Relaxed structures from a DFT study of interstitial H in a stack of amorphous SiO2 between Ru(0001) electrodes with 1.1 more O per nm²

They can include metastable forms and reference structures, such as a clean host or a free molecule. Learned potentials proposed many of the starting structures, and made any amorphous part.

A periodic cell (HO74Ru75Si36), relaxed in r2SCAN:
186
Lattice="9.7515 0 0 0.3751 9.7442 0 0.5397 -0.2174 29.5115" pbc="T T T"
Ru 2.263 1.2 0.001
Ru 7.538 2.499 0.044
Ru 0.388 3.16 0.003
Ru 3.073 3.807 0.026
Ru 5.692 4.442 0.043
Ru 8.317 5.061 -0.003
Ru 1.231 5.751 0.036
Ru 3.771 6.332 0.01
Ru 4.572 8.925 0.042
Ru 9.435 0.498 0.053
Ru 6.444 7 0.052
Ru 9.07 7.69 0.057
Ru 1.932 8.368 0.075
Ru 7.196 9.608 0.058
Ru 1.926 2.708 2.048
Ru 1.175 0.12 2.098
Ru 3.797 0.755 2.064
Ru 6.424 1.409 2.06
Ru 9.061 2.049 2.088
Ru 4.551 3.347 2.065
Ru 7.178 4.005 2.08
Ru 9.807 4.647 2.083
Ru 2.683 5.297 2.108
Ru 5.307 5.952 2.075
Ru 7.921 6.601 2.083
Ru 0.772 7.23 2.12
Ru 3.447 7.889 2.109
Ru 6.065 8.544 2.101
Ru 8.692 9.196 2.098
Ru 9.433 0.55 4.231
Ru 2.32 1.201 4.226
Ru 4.94 1.838 4.221
Ru 7.557 2.487 4.235
Ru 0.438 3.14 4.239
Ru 3.061 3.782 4.232
Ru 5.688 4.436 4.233
Ru 8.318 5.086 4.23
Ru 1.185 5.726 4.233
Ru 3.821 6.384 4.234
Ru 6.437 7.028 4.246
Ru 9.065 7.684 4.248
Ru 1.934 8.331 4.229
Ru 4.564 8.992 4.229
Ru 7.184 9.64 4.237
Ru 1.185 0.104 6.366
Ru 3.808 0.754 6.37
Ru 6.431 1.406 6.399
Ru 9.063 2.055 6.373
Ru 1.931 2.703 6.376
Ru 4.562 3.353 6.383
Ru 7.181 4.005 6.372
Ru 9.805 4.652 6.381
Ru 2.684 5.305 6.388
Ru 5.301 5.949 6.381
Ru 7.942 6.585 6.368
Ru 0.823 7.254 6.37
Ru 3.432 7.907 6.372
Ru 6.048 8.55 6.371
Ru 8.694 9.205 6.366
Ru 9.452 0.57 8.423
Ru 2.312 1.198 8.437
Ru 4.929 1.851 8.432
Ru 7.545 2.464 8.427
Ru 0.468 3.123 8.431
Ru 3.047 3.791 8.434
Ru 5.655 4.407 8.432
Ru 1.235 5.737 8.431
Ru 3.795 6.395 8.436
Ru 6.464 7.073 8.434
Ru 9.039 7.716 8.418
Ru 1.952 8.347 8.435
Ru 4.521 8.984 8.433
Ru 7.19 9.665 8.427
Ru 8.295 5.045 8.456
O 7.779 7.766 10.143
O 8.097 5.092 10.481
Si 8.103 6.533 11.146
O 9.568 6.801 11.876
O 6.959 6.626 12.337
O 5.578 8.891 12.74
O 2.794 0.531 12.868
O 4.326 6.541 12.997
Si 5.765 7.288 13.121
O 1.857 5.637 13.217
Si 0.728 6.82 13.162
O 1.563 8.221 13.321
Si 4.309 0.263 13.427
O 5.035 1.601 13.916
Si 3.344 5.599 13.873
O 4.059 4.142 14.03
Si 2.319 9.422 13.977
O 9.501 6.857 14.465
O 0.507 2.811 14.71
O 6.104 7.262 14.699
O 3.861 9.081 14.718
O 8.041 4.52 14.761
Si 4.437 2.815 14.866
O 1.188 0.42 15.18
O 3.065 2.194 15.431
O 3.094 6.195 15.376
Si 8.778 5.86 15.471
Si 9.116 3.58 15.555
Si 1.509 1.957 15.665
H 3.92 8.901 15.696
O 5.456 3.041 16.093
O 9.856 4.904 16.237
Si 6.328 7.197 16.276
O 7.808 6.61 16.507
O 8.581 2.559 16.718
O 6.243 8.714 16.824
Si 3.552 6.523 16.873
O 5.167 6.285 16.971
O 3.358 8.149 17.136
O 1.265 2.344 17.22
Si 5.701 2.742 17.684
O 6.382 1.283 17.919
Si 9.605 2.61 18.025
O 2.663 5.782 18.001
Si 6.284 9.526 18.229
O 6.667 3.832 18.34
O 4.255 2.825 18.399
O 9.266 4.035 18.727
Si 3.509 8.696 18.701
O 4.402 -0.082 18.796
O 2.206 9.539 19.039
O 9.642 1.506 19.204
Si 7.789 4.459 19.307
O 7.455 6.036 19.303
O 7.155 8.699 19.281
Si 2.858 6.023 19.629
O 3.778 7.384 19.624
Si 3.695 3.066 19.901
Si 1.249 0.994 19.968
O 2.305 2.234 20.067
Si 7.625 7.413 20.136
O 3.479 4.651 20.158
O 9.196 7.609 20.363
O 1.638 6.385 20.588
O 7.765 3.846 20.795
O 4.845 2.678 20.969
O 0.886 0.335 21.369
Si 10.104 6.837 21.454
O 6.848 7.251 21.54
O 9.421 5.494 22.029
Si 8.52 4.154 22.195
O 3.648 1.023 22.427
Si 4.695 2.257 22.528
O 9.431 2.903 22.677
O 10.28 7.899 22.653
Si 1.319 9.315 22.8
Si 6.733 7.887 23.036
O 7.781 9.151 23.076
O 6.03 1.645 23.183
O 5.249 8.491 23.182
O 2.742 8.723 23.243
O 7.358 4.373 23.272
O 4.155 3.504 23.407
Si 4.083 9.542 23.493
O 0.589 0.724 23.88
Si 6.97 0.646 24.052
Si 9.547 2.124 24.117
O 6.966 6.76 24.169
O 8.103 1.617 24.627
Si 7.073 5.201 24.633
O 3.804 0.549 24.909
Si 4.196 4.133 24.915
O 3.266 5.427 25.067
O 6.289 -0.174 25.247
O 10.142 3.144 25.216
O 5.711 4.594 25.252
O 8.254 4.968 25.686
O 3.621 2.988 25.933
Si 9.66 4.36 26.241
O 0.943 5.608 26.152
Si 3.813 1.432 26.265
O 2.721 7.694 26.283
Si 2.485 6.071 26.357
Si 5.961 -0.19 26.834
O 5.27 1.316 27.03
O 2.714 0.612 27.156
O 5.044 8.574 27.2
Si 3.331 8.671 27.473
O 7.692 9.234 27.566
O 9.505 3.768 27.732
O 3.037 5.474 27.765
Ru 5.452 1.653 29.503

A periodic cell (HO74Ru75Si36), relaxed in r2SCAN:
186
Lattice="9.7515 0 0 0.3751 9.7442 0 0.5397 -0.2174 29.5115" pbc="T T T"
Ru 2.318 1.157 0.016
Ru 7.599 2.465 0.047
Ru 0.443 3.121 0.01
Ru 3.124 3.769 0.039
Ru 8.37 5.017 0.005
Ru 3.819 6.296 0.023
Ru 9.493 0.451 0.064
Ru 5.75 4.402 0.058
Ru 1.286 5.709 0.054
Ru 6.5 6.957 0.064
Ru 9.129 7.647 0.072
Ru 1.991 8.328 0.099
Ru 4.628 8.877 0.052
Ru 7.248 9.567 0.063
Ru 1.235 0.076 2.112
Ru 3.86 0.712 2.076
Ru 6.484 1.366 2.065
Ru 9.122 2.006 2.099
Ru 1.986 2.667 2.058
Ru 4.612 3.3 2.076
Ru 7.238 3.96 2.088
Ru 9.863 4.601 2.095
Ru 2.746 5.251 2.121
Ru 5.368 5.907 2.087
Ru 7.982 6.558 2.101
Ru 0.831 7.189 2.138
Ru 3.509 7.844 2.121
Ru 6.127 8.502 2.109
Ru 8.751 9.152 2.11
Ru 9.502 0.508 4.241
Ru 2.391 1.154 4.24
Ru 5.004 1.789 4.234
Ru 7.623 2.439 4.246
Ru 0.504 3.096 4.248
Ru 3.128 3.739 4.246
Ru 8.381 5.041 4.241
Ru 1.254 5.68 4.24
Ru 2.007 8.289 4.245
Ru 4.628 8.947 4.249
Ru 5.752 4.391 4.252
Ru 3.883 6.342 4.258
Ru 6.5 6.984 4.261
Ru 9.128 7.637 4.263
Ru 7.244 9.594 4.255
Ru 1.259 0.055 6.379
Ru 3.882 0.705 6.416
Ru 6.499 1.359 6.415
Ru 9.133 2.017 6.381
Ru 2.004 2.656 6.399
Ru 4.628 3.3 6.408
Ru 7.258 3.956 6.399
Ru 9.881 4.608 6.394
Ru 2.757 5.254 6.42
Ru 5.363 5.893 6.398
Ru 8.012 6.536 6.393
Ru 0.905 7.197 6.374
Ru 3.499 7.86 6.404
Ru 6.117 8.516 6.395
Ru 8.76 9.169 6.373
Ru 9.537 0.533 8.427
Ru 7.625 2.422 8.444
Ru 0.525 3.082 8.447
Ru 5.74 4.327 8.447
Ru 1.286 5.691 8.447
Ru 6.519 7.017 8.415
Ru 9.146 7.699 8.406
Ru 1.963 8.3 8.44
Ru 2.379 1.165 8.452
Ru 5.008 1.814 8.455
Ru 3.119 3.717 8.453
Ru 8.372 5.022 8.476
Ru 3.888 6.365 8.503
Ru 4.603 8.902 8.503
Ru 7.301 9.598 8.462
O 7.881 7.968 10.04
O 4.825 7.441 10.248
O 7.94 5.307 10.403
Si 8.023 6.743 11.135
O 9.484 6.912 11.835
Si 5.23 7.51 11.834
O 6.736 6.939 12.116
O 5.249 9.103 12.262
O 2.509 0.665 12.848
O 4.21 6.644 12.777
O 1.79 5.678 13.049
Si 0.662 6.859 13.146
Si 4.072 0.307 13.29
O 1.444 8.249 13.408
O 4.851 1.662 13.747
Si 3.294 5.684 13.713
O 4.055 4.247 13.892
Si 2.327 9.408 14.055
O 9.354 6.742 14.359
O 3.885 9.079 14.516
O 7.892 4.401 14.65
H 5.858 7.352 14.648
O 10.096 2.717 14.68
Si 4.332 2.874 14.733
O 2.964 6.241 15.211
O 1.205 0.395 15.288
O 2.925 2.403 15.343
Si 8.586 5.768 15.351
Si 8.955 3.495 15.504
Si 1.43 1.963 15.643
O 5.349 3.037 15.998
Si 6.122 7.263 16.078
O 9.647 4.851 16.179
O 7.564 6.558 16.284
O 8.443 2.515 16.712
Si 3.365 6.568 16.731
O 6.211 8.741 16.716
O 4.983 6.371 16.835
O 3.039 8.118 17.096
O 1.158 2.387 17.195
Si 5.577 2.746 17.591
O 6.241 1.29 17.877
O 2.567 5.709 17.87
Si 9.496 2.619 17.989
Si 6.135 9.522 18.122
O 4.143 2.83 18.341
O 6.531 3.835 18.293
O 4.239 -0.118 18.648
Si 3.331 8.672 18.594
O 9.137 4.044 18.69
O 2.073 9.539 19.041
O 9.541 1.542 19.199
Si 7.659 4.462 19.249
O 6.965 8.71 19.239
O 7.342 6.043 19.262
Si 2.727 6 19.484
O 3.62 7.37 19.545
Si 3.595 3.083 19.836
Si 1.154 1.018 19.931
O 2.222 2.242 20.051
O 3.365 4.664 20.099
Si 7.476 7.435 20.07
O 9.04 7.668 20.334
O 1.457 6.342 20.409
O 7.65 3.868 20.763
O 4.736 2.7 20.938
Si 10.001 6.853 21.34
O 0.818 0.392 21.365
O 6.724 7.256 21.504
O 9.317 5.532 21.985
Si 8.447 4.175 22.132
O 3.562 1.053 22.467
Si 4.629 2.27 22.485
O 9.381 2.938 22.639
O 10.262 7.892 22.556
Si 1.259 9.323 22.751
Si 6.663 7.879 22.993
O 5.961 1.627 23.134
O 7.725 9.135 23.056
O 5.195 8.51 23.215
O 7.323 4.362 23.269
O 2.67 8.747 23.275
O 4.14 3.506 23.42
Si 4.019 9.555 23.499
O 0.502 0.718 23.858
Si 6.92 0.65 23.998
Si 9.485 2.135 24.059
O 6.913 6.763 24.146
O 8.033 1.647 24.576
Si 7.055 5.209 24.611
Si 4.203 4.12 24.919
O 3.773 0.521 24.951
O 3.262 5.406 25.1
O 6.283 -0.147 25.246
O 10.084 3.131 25.198
O 5.709 4.592 25.275
O 8.242 5.002 25.682
O 3.636 2.981 25.965
Si 9.626 4.338 26.228
O 0.948 5.563 26.225
Si 3.82 1.423 26.279
O 2.723 7.663 26.333
Si 2.489 6.035 26.384
Si 5.979 -0.191 26.82
O 5.273 1.3 27.075
O 2.744 0.596 27.216
O 5.076 8.555 27.23
Si 3.368 8.65 27.483
O 7.699 9.228 27.581
O 9.469 3.734 27.735
O 3.071 5.45 27.8
Ru 5.505 1.611 29.508

A periodic cell (HO74Ru75Si36), relaxed in HSE06:
186
Lattice="9.7515 0 0 0.3751 9.7442 0 0.5397 -0.2174 29.5115" pbc="T T T"
Ru 4.983 1.84 0.036
Ru 9.521 0.437 0.107
Ru 2.337 1.144 0.056
Ru 7.611 2.492 0.091
Ru 0.455 3.153 0.053
Ru 3.133 3.793 0.086
Ru 5.779 4.405 0.099
Ru 8.382 4.996 0.055
Ru 1.322 5.698 0.105
Ru 3.801 6.306 0.072
Ru 6.535 6.98 0.097
Ru 9.127 7.679 0.108
Ru 2.016 8.337 0.148
Ru 4.644 8.882 0.087
Ru 7.262 9.568 0.115
Ru 1.261 0.085 2.122
Ru 3.875 0.724 2.091
Ru 6.501 1.377 2.077
Ru 9.141 2.021 2.114
Ru 2.001 2.67 2.063
Ru 4.637 3.313 2.088
Ru 7.251 3.969 2.099
Ru 9.881 4.61 2.114
Ru 2.761 5.263 2.136
Ru 5.389 5.921 2.09
Ru 8.003 6.562 2.107
Ru 0.849 7.199 2.146
Ru 3.528 7.851 2.143
Ru 6.147 8.512 2.123
Ru 8.763 9.165 2.122
Ru 9.522 0.529 4.222
Ru 2.418 1.169 4.228
Ru 5.023 1.806 4.222
Ru 7.643 2.445 4.237
Ru 0.525 3.11 4.232
Ru 3.147 3.751 4.223
Ru 5.769 4.407 4.235
Ru 8.407 5.053 4.225
Ru 1.272 5.693 4.235
Ru 3.906 6.355 4.242
Ru 6.522 6.991 4.241
Ru 9.154 7.648 4.242
Ru 2.024 8.296 4.229
Ru 4.65 8.967 4.23
Ru 7.262 9.609 4.24
Ru 1.278 0.065 6.332
Ru 9.158 2.029 6.345
Ru 5.379 5.904 6.342
Ru 8.042 6.543 6.332
Ru 0.926 7.214 6.336
Ru 6.128 8.538 6.334
Ru 8.78 9.184 6.323
Ru 3.908 0.712 6.378
Ru 6.517 1.374 6.375
Ru 2.023 2.668 6.356
Ru 4.644 3.317 6.375
Ru 7.278 3.968 6.361
Ru 9.903 4.613 6.356
Ru 2.79 5.263 6.376
Ru 3.518 7.874 6.368
Ru 6.579 7.046 8.31
Ru 9.128 7.706 8.323
Ru 9.552 0.543 8.351
Ru 2.388 1.199 8.377
Ru 5.03 1.867 8.387
Ru 7.617 2.429 8.375
Ru 0.573 3.074 8.376
Ru 3.112 3.695 8.372
Ru 5.803 4.327 8.382
Ru 8.372 5.045 8.384
Ru 1.338 5.699 8.379
Ru 3.886 6.426 8.438
Ru 1.991 8.287 8.37
Ru 4.62 8.876 8.435
Ru 7.334 9.587 8.382
O 7.868 7.933 9.948
O 4.675 7.501 10.216
O 7.906 5.279 10.302
Si 7.979 6.706 11.048
O 9.417 6.861 11.8
Si 5.161 7.507 11.775
O 6.669 6.917 11.992
O 5.219 9.085 12.258
O 4.187 6.615 12.746
O 2.475 0.651 12.8
O 1.763 5.677 13.021
Si 0.615 6.84 13.099
Si 4.028 0.292 13.269
O 1.378 8.246 13.333
O 4.804 1.642 13.748
Si 3.264 5.672 13.693
O 4.017 4.232 13.898
Si 2.266 9.397 13.992
O 9.334 6.713 14.331
O 3.813 9.061 14.475
O 7.86 4.386 14.65
H 5.848 7.383 14.615
O 10.046 2.707 14.668
Si 4.288 2.855 14.736
O 1.143 0.381 15.225
O 2.941 6.239 15.189
O 2.873 2.38 15.318
Si 8.561 5.754 15.331
Si 8.918 3.482 15.507
Si 1.379 1.937 15.612
O 5.29 3.01 16.016
Si 6.108 7.278 16.046
O 9.608 4.837 16.174
O 7.541 6.559 16.249
O 8.413 2.498 16.712
Si 3.346 6.568 16.707
O 6.214 8.746 16.7
O 4.964 6.392 16.796
O 3.001 8.108 17.09
O 1.119 2.347 17.168
Si 5.558 2.727 17.607
O 2.572 5.694 17.85
O 6.228 1.275 17.886
Si 9.473 2.59 17.982
Si 6.129 9.502 18.116
O 6.515 3.813 18.312
O 4.142 2.806 18.383
Si 3.317 8.655 18.584
O 4.606 9.596 18.628
O 9.114 4.011 18.688
O 2.075 9.529 19.055
O 9.542 1.522 19.198
O 6.949 8.678 19.23
Si 7.648 4.437 19.266
O 7.327 6.017 19.297
Si 2.717 5.987 19.463
O 3.611 7.352 19.527
Si 1.153 1.008 19.937
Si 3.582 3.075 19.868
O 2.209 2.237 20.059
O 3.345 4.657 20.097
Si 7.458 7.421 20.086
O 9.019 7.659 20.346
O 1.44 6.343 20.371
O 7.668 3.857 20.786
O 4.7 2.7 20.994
Si 10.007 6.852 21.328
O 0.838 0.394 21.379
O 6.707 7.281 21.524
O 9.339 5.53 21.983
Si 8.468 4.18 22.149
Si 4.618 2.274 22.541
O 10.291 7.893 22.535
O 3.543 1.069 22.555
O 9.4 2.952 22.673
Si 1.268 9.328 22.765
Si 6.651 7.886 23.02
O 7.713 9.135 23.104
O 5.946 1.617 23.183
O 7.354 4.381 23.291
O 5.189 8.521 23.264
O 2.665 8.76 23.337
O 4.155 3.52 23.473
Si 4.015 9.56 23.571
O 0.488 0.72 23.866
Si 6.914 0.649 24.045
Si 9.485 2.14 24.086
O 6.912 6.766 24.164
O 8.032 1.654 24.592
Si 7.083 5.219 24.634
O 3.786 0.502 25.032
Si 4.239 4.119 24.973
O 10.076 3.125 25.24
O 3.302 5.401 25.175
O 6.301 -0.133 25.316
O 5.748 4.59 25.307
O 8.273 5.028 25.705
O 3.691 2.97 26.016
Si 9.641 4.344 26.267
O 0.981 5.554 26.269
Si 3.856 1.416 26.351
Si 2.517 6.036 26.446
O 2.761 7.66 26.394
Si 6.014 -0.189 26.893
O 5.305 1.299 27.156
O 2.781 0.601 27.299
O 5.108 8.563 27.319
Si 3.394 8.646 27.549
O 7.735 9.217 27.641
O 9.474 3.756 27.778
O 3.092 5.459 27.866
